Relaxed structures from a DFT study of Os on Co's site at the basal ⟨a⟩ edge dislocation in Co (P63/mmc)

They can include metastable forms and reference structures, such as a clean host or a free molecule. Learned potentials proposed many of the starting structures, and made any amorphous part.

The defect in the dipole's cell (Co743Os, net moment 1232.1 μB), relaxed in RPBE with the first 500 atoms held:
744
Lattice="39.1538 0 0 0.0682 24.4975 2.1788 0 0 8.7151" pbc="T T T"
Co 9.427 5.296 0.511
Co 12.111 5.293 0.528
Co 4.012 5.225 0.642
Co 6.728 5.303 0.561
Co 14.832 5.261 0.603
Co 19.924 0.987 0.742
Co 38.115 0.956 0.746
Co 1.569 1.085 0.725
Co 17.309 1.12 0.718
Co 4.181 1.202 0.7
Co 14.694 1.227 0.691
Co 6.795 1.272 0.68
Co 9.428 1.291 0.673
Co 12.07 1.279 0.676
Co 25.227 4.828 0.71
Co 27.77 4.785 0.712
Co 30.311 4.782 0.713
Co 32.853 4.818 0.712
Co 22.678 4.904 0.705
Co 35.397 4.888 0.71
Co 20.113 5.01 0.694
Co 37.952 4.985 0.704
Co 1.378 5.101 0.686
Co 17.511 5.135 0.667
Co 27.724 0.73 0.791
Co 30.327 0.726 0.792
Co 25.126 0.775 0.777
Co 32.924 0.762 0.779
Co 35.516 0.841 0.763
Co 22.529 0.862 0.76
Co 5.88 9.446 0.857
Co 10.704 9.447 0.927
Co 8.297 9.457 0.914
Co 13.114 9.45 0.887
Co 8.098 3.301 1.234
Co 10.758 3.294 1.22
Co 2.815 3.167 1.345
Co 16.056 3.208 1.316
Co 5.452 3.277 1.287
Co 13.414 3.287 1.257
Co 29.032 2.748 1.447
Co 23.881 2.838 1.432
Co 26.457 2.773 1.443
Co 31.605 2.765 1.446
Co 34.178 2.823 1.438
Co 21.295 2.939 1.408
Co 36.756 2.914 1.421
Co 0.197 3.033 1.391
Co 18.688 3.068 1.37
Co 31.555 6.834 1.409
Co 34.058 6.886 1.416
Co 36.555 6.968 1.428
Co 39.034 7.077 1.449
Co 36.426 11.074 1.426
Co 36.335 15.195 1.408
Co 19.091 7.109 1.463
Co 2.326 7.209 1.496
Co 16.668 7.256 1.538
Co 38.873 11.199 1.466
Co 2.159 11.333 1.507
Co 38.774 15.333 1.453
Co 2.073 15.455 1.482
Co 4.541 15.55 1.504
Co 7.018 15.61 1.521
Co 9.498 15.634 1.53
Co 11.977 15.621 1.527
Co 14.454 15.571 1.511
Co 4.726 7.351 1.606
Co 4.603 11.448 1.552
Co 7.053 11.51 1.598
Co 9.497 11.519 1.625
Co 11.937 11.513 1.614
Co 14.385 11.471 1.573
Co 7.105 7.394 1.748
Co 14.284 7.38 1.679
Co 9.499 7.357 1.81
Co 11.901 7.366 1.789
Co 8.084 5.301 2.708
Co 10.768 5.293 2.689
Co 13.466 5.29 2.739
Co 2.685 5.163 2.847
Co 16.184 5.202 2.819
Co 5.364 5.279 2.782
Co 34.017 8.931 2.846
Co 36.408 13.135 2.837
Co 36.248 17.255 2.838
Co 23.828 0.813 2.948
Co 21.228 0.921 2.93
Co 36.815 0.895 2.934
Co 0.264 1.021 2.915
Co 2.875 1.147 2.892
Co 18.617 1.054 2.909
Co 5.487 1.244 2.867
Co 16.001 1.18 2.883
Co 8.109 1.286 2.854
Co 10.75 1.288 2.852
Co 13.384 1.26 2.861
Co 26.499 4.802 2.89
Co 29.041 4.779 2.891
Co 31.582 4.795 2.891
Co 34.124 4.849 2.89
Co 23.953 4.862 2.887
Co 36.673 4.933 2.886
Co 0.084 5.042 2.875
Co 21.398 4.954 2.88
Co 18.818 5.07 2.862
Co 36.488 9.019 2.867
Co 38.945 9.135 2.894
Co 2.234 9.27 2.934
Co 38.848 13.268 2.879
Co 2.138 13.397 2.919
Co 38.682 17.392 2.898
Co 2 17.507 2.923
Co 4.494 17.596 2.936
Co 14.507 17.618 2.94
Co 6.996 17.656 2.944
Co 9.501 17.681 2.947
Co 12.005 17.668 2.946
Co 1.774 21.559 2.94
Co 17.234 21.588 2.938
Co 4.356 21.657 2.92
Co 6.929 21.723 2.91
Co 12.077 21.736 2.91
Co 14.652 21.68 2.919
Co 9.502 21.751 2.907
Co 26.424 0.747 2.964
Co 29.026 0.724 2.973
Co 31.626 0.739 2.966
Co 34.22 0.796 2.95
Co 16.754 9.315 2.956
Co 4.665 9.403 2.997
Co 14.325 9.43 3.032
Co 4.591 13.5 2.958
Co 14.402 13.522 2.971
Co 7.047 13.562 2.987
Co 9.499 13.581 2.998
Co 11.949 13.57 2.994
Co 35.703 21.3 3.024
Co 38.328 21.434 2.974
Co 9.501 9.449 3.107
Co 7.091 9.462 3.068
Co 11.908 9.45 3.091
Co 6.774 3.299 3.437
Co 9.428 3.297 3.399
Co 12.088 3.293 3.412
Co 1.503 3.099 3.549
Co 17.375 3.14 3.523
Co 4.133 3.23 3.496
Co 14.736 3.26 3.465
Co 25.169 2.801 3.617
Co 27.744 2.755 3.625
Co 30.319 2.752 3.626
Co 32.892 2.789 3.622
Co 22.59 2.884 3.6
Co 35.466 2.864 3.609
Co 19.995 3.001 3.57
Co 38.051 2.971 3.586
Co 32.807 6.855 3.591
Co 35.308 6.923 3.6
Co 37.798 7.02 3.615
Co 1.109 7.141 3.646
Co 35.2 11.022 3.585
Co 37.65 11.134 3.625
Co 37.553 15.265 3.612
Co 0.845 15.397 3.647
Co 3.142 19.59 3.646
Co 15.861 19.616 3.647
Co 5.689 19.667 3.643
Co 8.231 19.712 3.642
Co 10.772 19.718 3.642
Co 13.314 19.685 3.644
Co 36.955 23.383 3.635
Co 0.411 23.512 3.613
Co 18.601 23.545 3.607
Co 3.012 23.633 3.595
Co 5.606 23.722 3.579
Co 13.402 23.739 3.573
Co 15.998 23.662 3.589
Co 8.2 23.768 3.565
Co 10.802 23.773 3.561
Co 17.873 7.18 3.671
Co 3.531 7.281 3.721
Co 0.939 11.266 3.665
Co 3.38 11.396 3.708
Co 15.61 11.429 3.727
Co 3.305 15.506 3.672
Co 5.779 15.585 3.692
Co 8.258 15.627 3.706
Co 10.738 15.632 3.709
Co 13.216 15.601 3.699
Co 37.147 19.369 3.677
Co 0.583 19.487 3.654
Co 31.726 23.219 3.678
Co 34.343 23.275 3.661
Co 15.473 7.331 3.782
Co 5.828 11.487 3.755
Co 8.277 11.519 3.794
Co 10.717 11.517 3.803
Co 13.16 11.499 3.775
Co 5.916 7.396 3.861
Co 13.095 7.382 3.925
Co 8.299 7.373 3.97
Co 10.701 7.354 3.988
Co 6.728 5.302 4.919
Co 9.427 5.296 4.868
Co 12.111 5.294 4.886
Co 14.694 1.227 5.049
Co 6.795 1.272 5.037
Co 9.428 1.291 5.031
Co 12.07 1.279 5.034
Co 1.378 5.101 5.043
Co 17.511 5.135 5.024
Co 4.011 5.226 4.999
Co 14.831 5.261 4.96
Co 35.254 8.971 5.035
Co 37.628 13.2 5.037
Co 27.724 0.73 5.149
Co 25.126 0.775 5.135
Co 32.924 0.762 5.137
Co 35.516 0.841 5.121
Co 22.529 0.862 5.118
Co 19.924 0.987 5.099
Co 38.115 0.956 5.104
Co 1.569 1.085 5.083
Co 17.309 1.12 5.075
Co 4.181 1.202 5.058
Co 25.227 4.828 5.067
Co 27.77 4.785 5.07
Co 30.311 4.782 5.07
Co 32.853 4.818 5.07
Co 22.678 4.904 5.063
Co 35.397 4.888 5.068
Co 20.113 5.01 5.052
Co 37.952 4.985 5.061
Co 37.719 9.074 5.058
Co 1.014 9.201 5.09
Co 3.45 9.34 5.14
Co 0.915 13.334 5.078
Co 3.363 13.453 5.117
Co 37.459 17.326 5.054
Co 0.76 17.452 5.092
Co 3.245 17.555 5.109
Co 5.744 17.63 5.119
Co 13.257 17.647 5.123
Co 8.248 17.673 5.125
Co 10.753 17.679 5.126
Co 0.477 21.499 5.134
Co 3.067 21.612 5.108
Co 15.941 21.639 5.106
Co 5.642 21.695 5.093
Co 8.215 21.742 5.087
Co 10.789 21.749 5.087
Co 13.364 21.713 5.092
Co 30.327 0.726 5.15
Co 5.88 9.446 5.214
Co 15.539 9.382 5.171
Co 13.114 9.45 5.245
Co 5.819 13.536 5.153
Co 8.274 13.576 5.174
Co 10.724 13.579 5.176
Co 13.175 13.552 5.164
Co 34.384 21.243 5.232
Co 37.018 21.367 5.176
Co 10.704 9.447 5.285
Co 8.297 9.457 5.272
Co 5.452 3.278 5.645
Co 8.099 3.301 5.591
Co 10.759 3.294 5.577
Co 13.414 3.287 5.615
Co 0.197 3.033 5.748
Co 18.688 3.068 5.727
Co 2.815 3.167 5.703
Co 16.056 3.208 5.674
Co 6.902 23.75 5.75
Co 9.5 23.775 5.739
Co 12.103 23.761 5.744
Co 29.031 2.748 5.805
Co 23.881 2.838 5.789
Co 26.457 2.773 5.801
Co 31.605 2.765 5.803
Co 34.178 2.823 5.795
Co 21.295 2.939 5.766
Co 36.756 2.914 5.778
Co 31.555 6.834 5.767
Co 34.058 6.886 5.774
Co 36.555 6.968 5.786
Co 19.091 7.109 5.82
Co 39.034 7.077 5.806
Co 36.426 11.074 5.784
Co 38.873 11.199 5.823
Co 36.335 15.195 5.766
Co 38.774 15.333 5.81
Co 2.073 15.455 5.839
Co 38.447 19.429 5.842
Co 1.865 19.542 5.828
Co 4.416 19.633 5.823
Co 6.96 19.694 5.821
Co 9.501 19.72 5.82
Co 12.043 19.706 5.822
Co 14.587 19.655 5.824
Co 33.036 23.24 5.85
Co 35.649 23.324 5.827
Co 38.261 23.447 5.803
Co 19.906 23.478 5.797
Co 1.712 23.575 5.783
Co 17.298 23.608 5.777
Co 4.309 23.683 5.766
Co 14.7 23.706 5.76
Co 2.326 7.209 5.854
Co 16.668 7.256 5.895
Co 2.159 11.333 5.865
Co 4.603 11.448 5.91
Co 14.385 11.471 5.93
Co 4.541 15.55 5.861
Co 7.018 15.61 5.879
Co 9.498 15.634 5.888
Co 11.977 15.621 5.884
Co 14.454 15.571 5.869
Co 35.831 19.305 5.878
Co 4.726 7.352 5.964
Co 14.284 7.38 6.036
Co 7.053 11.51 5.956
Co 9.497 11.519 5.982
Co 11.937 11.513 5.972
Co 7.105 7.393 6.106
Co 11.901 7.366 6.147
Co 9.498 7.357 6.167
Co 10.768 5.293 7.047
Co 5.364 5.28 7.14
Co 8.084 5.301 7.065
Co 13.467 5.29 7.097
Co 2.875 1.147 7.249
Co 5.487 1.244 7.225
Co 16.001 1.18 7.24
Co 8.109 1.286 7.211
Co 10.75 1.288 7.21
Co 13.385 1.26 7.218
Co 26.499 4.802 7.247
Co 29.041 4.779 7.249
Co 31.582 4.795 7.249
Co 34.124 4.849 7.248
Co 23.953 4.862 7.244
Co 36.673 4.933 7.244
Co 0.084 5.042 7.233
Co 21.398 4.954 7.237
Co 18.818 5.07 7.22
Co 2.685 5.163 7.205
Co 16.184 5.202 7.176
Co 34.017 8.931 7.204
Co 36.488 9.019 7.225
Co 36.408 13.135 7.194
Co 38.848 13.268 7.237
Co 36.248 17.255 7.195
Co 26.424 0.747 7.322
Co 29.026 0.724 7.33
Co 31.626 0.739 7.323
Co 23.828 0.813 7.305
Co 34.22 0.796 7.308
Co 21.228 0.921 7.288
Co 36.815 0.895 7.292
Co 0.264 1.021 7.273
Co 18.617 1.054 7.266
Co 38.945 9.135 7.252
Co 2.234 9.27 7.291
Co 16.754 9.314 7.314
Co 2.138 13.397 7.276
Co 4.591 13.5 7.315
Co 14.402 13.522 7.328
Co 7.047 13.562 7.345
Co 38.682 17.392 7.256
Co 2 17.507 7.28
Co 4.494 17.596 7.293
Co 14.507 17.618 7.297
Co 6.996 17.656 7.302
Co 9.501 17.681 7.305
Co 12.005 17.668 7.304
Co 38.328 21.434 7.332
Co 1.774 21.558 7.298
Co 17.234 21.588 7.296
Co 4.356 21.658 7.278
Co 6.929 21.723 7.268
Co 12.077 21.736 7.267
Co 14.652 21.68 7.276
Co 9.502 21.751 7.265
Co 4.665 9.403 7.354
Co 14.325 9.43 7.389
Co 7.091 9.461 7.426
Co 11.908 9.45 7.449
Co 9.499 13.581 7.356
Co 11.949 13.57 7.351
Co 35.703 21.3 7.382
Co 9.501 9.449 7.464
Co 6.773 3.299 7.794
Co 9.428 3.296 7.756
Co 12.088 3.293 7.769
Co 14.736 3.26 7.823
Co 19.995 3.001 7.927
Co 38.051 2.971 7.944
Co 1.503 3.099 7.906
Co 17.375 3.14 7.881
Co 4.133 3.23 7.853
Co 32.807 6.855 7.948
Co 35.2 11.022 7.943
Co 5.605 23.722 7.937
Co 13.402 23.739 7.93
Co 15.998 23.662 7.947
Co 8.2 23.768 7.922
Co 10.802 23.773 7.919
Co 25.169 2.801 7.975
Co 27.744 2.755 7.982
Co 30.319 2.752 7.983
Co 32.892 2.789 7.979
Co 22.59 2.884 7.958
Co 35.466 2.864 7.967
Co 35.308 6.923 7.958
Co 37.798 7.02 7.973
Co 1.109 7.141 8.003
Co 17.873 7.18 8.028
Co 37.65 11.134 7.982
Co 0.939 11.266 8.022
Co 37.553 15.265 7.969
Co 0.845 15.397 8.005
Co 3.305 15.506 8.03
Co 5.779 15.585 8.049
Co 37.147 19.368 8.035
Co 0.583 19.487 8.012
Co 3.142 19.59 8.003
Co 15.861 19.616 8.005
Co 5.689 19.667 8
Co 8.231 19.712 7.999
Co 10.772 19.718 8
Co 13.314 19.685 8.001
Co 31.726 23.219 8.035
Co 34.343 23.275 8.018
Co 36.955 23.383 7.993
Co 0.411 23.512 7.971
Co 18.601 23.545 7.965
Co 3.012 23.633 7.953
Co 3.531 7.281 8.078
Co 15.473 7.33 8.139
Co 3.38 11.396 8.066
Co 15.61 11.429 8.085
Co 5.828 11.487 8.112
Co 13.16 11.5 8.132
Co 8.258 15.627 8.063
Co 10.738 15.632 8.067
Co 13.216 15.601 8.056
Co 5.916 7.397 8.218
Co 8.276 11.519 8.152
Co 10.717 11.517 8.16
Co 8.298 7.372 8.327
Co 10.701 7.354 8.346
Co 13.095 7.382 8.282
Co 35.254 8.971 9.392
Co 37.719 9.074 9.416
Co 1.014 9.201 9.448
Co 37.628 13.2 9.395
Co 0.915 13.334 9.435
Co 37.459 17.326 9.411
Co 0.76 17.452 9.449
Co 5.642 21.695 9.45
Co 8.215 21.742 9.444
Co 10.789 21.749 9.444
Co 13.364 21.713 9.449
Co 3.45 9.34 9.498
Co 15.539 9.382 9.529
Co 3.363 13.453 9.475
Co 5.819 13.536 9.511
Co 8.274 13.576 9.531
Co 10.724 13.579 9.534
Co 13.175 13.551 9.521
Co 3.245 17.555 9.466
Co 5.744 17.63 9.477
Co 13.257 17.647 9.48
Co 8.248 17.673 9.482
Co 10.753 17.679 9.484
Co 37.018 21.367 9.533
Co 0.477 21.499 9.492
Co 3.066 21.612 9.465
Co 15.941 21.639 9.463
Co 34.384 21.243 9.589
Co 1.712 23.575 10.14
Co 17.298 23.608 10.134
Co 4.309 23.683 10.124
Co 6.902 23.75 10.108
Co 14.7 23.706 10.117
Co 9.5 23.776 10.097
Co 12.103 23.761 10.102
Co 35.831 19.305 10.236
Co 38.447 19.429 10.2
Co 1.865 19.542 10.185
Co 4.416 19.632 10.18
Co 6.96 19.694 10.178
Co 9.501 19.72 10.178
Co 12.043 19.706 10.179
Co 14.587 19.655 10.181
Co 33.036 23.24 10.207
Co 35.649 23.324 10.184
Co 38.261 23.447 10.16
Co 19.906 23.478 10.154
Co 26.546 6.84 1.41
Co 29.05 6.816 1.407
Co 24.045 6.898 1.417
Co 21.555 6.987 1.431
Co 26.615 10.93 1.361
Co 29.066 10.915 1.357
Co 31.518 10.928 1.363
Co 24.162 10.989 1.387
Co 33.973 10.979 1.388
Co 21.711 11.094 1.433
Co 21.798 15.218 1.405
Co 19.268 11.23 1.477
Co 16.83 11.37 1.524
Co 19.366 15.363 1.455
Co 16.918 15.484 1.487
Co 29.086 17.146 2.542
Co 31.483 17.118 2.58
Co 26.686 17.158 2.582
Co 26.648 12.97 2.741
Co 29.083 12.977 2.729
Co 31.52 12.98 2.745
Co 24.276 17.146 2.704
Co 33.86 17.119 2.709
Co 24.104 8.945 2.848
Co 26.581 8.886 2.83
Co 29.06 8.863 2.823
Co 31.54 8.878 2.83
Co 24.161 13.025 2.786
Co 33.966 13.028 2.79
Co 21.723 13.153 2.838
Co 21.891 17.28 2.837
Co 21.638 9.038 2.871
Co 19.188 9.167 2.905
Co 19.289 13.297 2.883
Co 16.85 13.428 2.93
Co 19.463 17.422 2.899
Co 16.996 17.535 2.925
Co 22.462 21.323 3.027
Co 19.834 21.464 2.974
Co 25.101 21.228 3.086
Co 27.758 21.211 3.131
Co 30.414 21.201 3.129
Co 33.064 21.208 3.083
Co 27.922 15.049 3.427
Co 30.304 15.045 3.433
Co 27.845 10.918 3.54
Co 30.293 10.917 3.537
Co 32.703 15.041 3.481
Os 25.457 15.059 3.486
Co 27.798 6.824 3.587
Co 30.303 6.82 3.586
Co 22.799 6.939 3.602
Co 25.295 6.865 3.591
Co 20.319 7.045 3.623
Co 32.746 10.948 3.553
Co 22.931 11.035 3.593
Co 25.388 10.965 3.554
Co 20.486 11.159 3.634
Co 22.978 15.146 3.552
Co 35.125 15.126 3.555
Co 20.572 15.293 3.615
Co 21.213 23.41 3.63
Co 18.049 11.302 3.679
Co 18.14 15.427 3.653
Co 15.686 15.532 3.679
Co 34.492 19.244 3.731
Co 23.673 19.265 3.741
Co 21.011 19.397 3.68
Co 18.42 19.518 3.657
Co 26.449 23.23 3.676
Co 29.09 23.21 3.683
Co 23.829 23.297 3.658
Co 26.393 19.225 3.814
Co 29.081 19.205 3.847
Co 31.768 19.196 3.812
Co 27.88 17.132 4.735
Co 30.283 17.135 4.73
Co 32.67 17.1 4.813
Co 25.488 17.172 4.846
Co 27.853 12.986 4.914
Co 30.295 12.978 4.911
Co 32.74 12.998 4.945
Co 25.342 8.91 5.018
Co 27.82 8.871 5.004
Co 30.299 8.867 5.004
Co 32.779 8.9 5.016
Co 22.869 8.987 5.038
Co 25.403 12.991 4.969
Co 22.954 13.097 4.996
Co 35.188 13.075 4.992
Co 20.512 13.226 5.04
Co 23.1 17.195 4.959
Co 35.049 17.182 4.96
Co 20.412 9.1 5.065
Co 17.97 9.24 5.106
Co 18.073 13.366 5.086
Co 15.627 13.48 5.13
Co 20.689 17.354 5.054
Co 18.236 17.482 5.094
Co 15.753 17.58 5.112
Co 18.531 21.53 5.133
Co 23.779 21.268 5.234
Co 21.145 21.394 5.177
Co 26.428 21.215 5.294
Co 29.084 21.203 5.316
Co 31.742 21.197 5.289
Co 31.491 15.038 5.631
Co 29.088 15.05 5.606
Co 26.618 10.932 5.724
Co 29.068 10.919 5.714
Co 31.518 10.928 5.721
Co 33.973 10.979 5.746
Co 24.23 15.099 5.72
Co 26.684 15.051 5.665
Co 33.909 15.071 5.696
Co 26.547 6.84 5.767
Co 29.05 6.817 5.764
Co 24.046 6.898 5.774
Co 21.556 6.988 5.789
Co 24.158 10.989 5.751
Co 21.709 11.099 5.79
Co 19.268 11.231 5.835
Co 21.801 15.218 5.765
Co 19.367 15.363 5.815
Co 16.919 15.484 5.846
Co 19.71 19.459 5.845
Co 17.138 19.571 5.83
Co 22.52 23.349 5.823
Co 25.137 23.256 5.848
Co 16.831 11.37 5.882
Co 22.327 19.328 5.881
Co 27.769 23.217 5.86
Co 30.41 23.209 5.86
Co 27.736 19.204 6.018
Co 30.42 19.2 6.015
Co 33.13 19.203 5.952
Co 25.022 19.25 5.97
Co 29.081 17.144 6.902
Co 31.48 17.117 6.938
Co 26.683 17.124 6.957
Co 26.633 12.991 7.112
Co 29.075 12.98 7.087
Co 31.516 12.981 7.103
Co 33.965 13.029 7.147
Co 33.859 17.119 7.066
Co 24.296 17.153 7.075
Co 24.105 8.943 7.207
Co 26.58 8.885 7.189
Co 29.06 8.864 7.18
Co 31.539 8.879 7.188
Co 21.638 9.039 7.228
Co 24.177 13.046 7.154
Co 21.731 13.158 7.197
Co 19.293 13.298 7.241
Co 21.901 17.279 7.194
Co 19.188 9.167 7.262
Co 16.851 13.428 7.287
Co 19.468 17.421 7.256
Co 16.997 17.535 7.283
Co 19.835 21.464 7.332
Co 33.065 21.208 7.44
Co 22.461 21.325 7.382
Co 25.102 21.233 7.451
Co 27.753 21.206 7.488
Co 30.415 21.2 7.486
Co 30.287 15.046 7.789
Co 32.697 15.041 7.837
Co 25.457 15.057 7.841
Co 27.884 15.05 7.797
Co 27.798 6.823 7.944
Co 30.303 6.82 7.944
Co 25.295 6.864 7.949
Co 27.842 10.922 7.895
Co 30.291 10.918 7.894
Co 32.745 10.948 7.91
Co 22.934 11.039 7.946
Co 25.388 10.962 7.91
Co 35.122 15.126 7.912
Co 23.017 15.15 7.906
Co 22.798 6.939 7.959
Co 20.318 7.045 7.98
Co 20.488 11.161 7.991
Co 18.05 11.302 8.037
Co 20.588 15.293 7.97
Co 18.146 15.427 8.01
Co 15.687 15.532 8.037
Co 21.012 19.396 8.037
Co 18.42 19.517 8.014
Co 26.452 23.231 8.034
Co 29.089 23.209 8.039
Co 23.827 23.296 8.016
Co 21.213 23.411 7.988
Co 34.491 19.244 8.089
Co 23.664 19.272 8.099
Co 26.39 19.208 8.176
Co 29.081 19.206 8.202
Co 31.77 19.196 8.168
Co 27.881 17.143 9.095
Co 30.285 17.137 9.087
Co 25.485 17.111 9.181
Co 32.671 17.1 9.171
Co 25.405 13.011 9.308
Co 27.856 12.98 9.27
Co 30.296 12.976 9.268
Co 32.741 12.997 9.302
Co 22.949 13.092 9.348
Co 35.188 13.075 9.35
Co 23.096 17.205 9.315
Co 35.05 17.182 9.318
Co 25.342 8.909 9.375
Co 27.822 8.868 9.361
Co 30.3 8.867 9.361
Co 32.779 8.9 9.373
Co 22.868 8.986 9.395
Co 20.41 9.1 9.422
Co 20.509 13.226 9.396
Co 18.072 13.366 9.443
Co 20.687 17.354 9.41
Co 17.969 9.239 9.464
Co 15.627 13.48 9.488
Co 18.235 17.482 9.451
Co 15.753 17.58 9.47
Co 21.145 21.393 9.534
Co 18.531 21.529 9.49
Co 31.742 21.198 9.646
Co 23.781 21.264 9.595
Co 26.428 21.21 9.651
Co 29.088 21.208 9.67
Co 31.492 15.038 9.987
Co 24.22 15.091 10.02
Co 26.684 15.054 9.968
Co 29.089 15.052 9.962
Co 33.909 15.071 10.052
Co 22.33 19.331 10.243
Co 19.71 19.459 10.202
Co 17.138 19.571 10.187
Co 27.768 23.216 10.217
Co 30.411 23.211 10.218
Co 22.52 23.348 10.181
Co 25.138 23.256 10.204
Co 25.034 19.222 10.318
Co 33.13 19.203 10.31
Co 27.749 19.216 10.372
Co 30.423 19.202 10.373
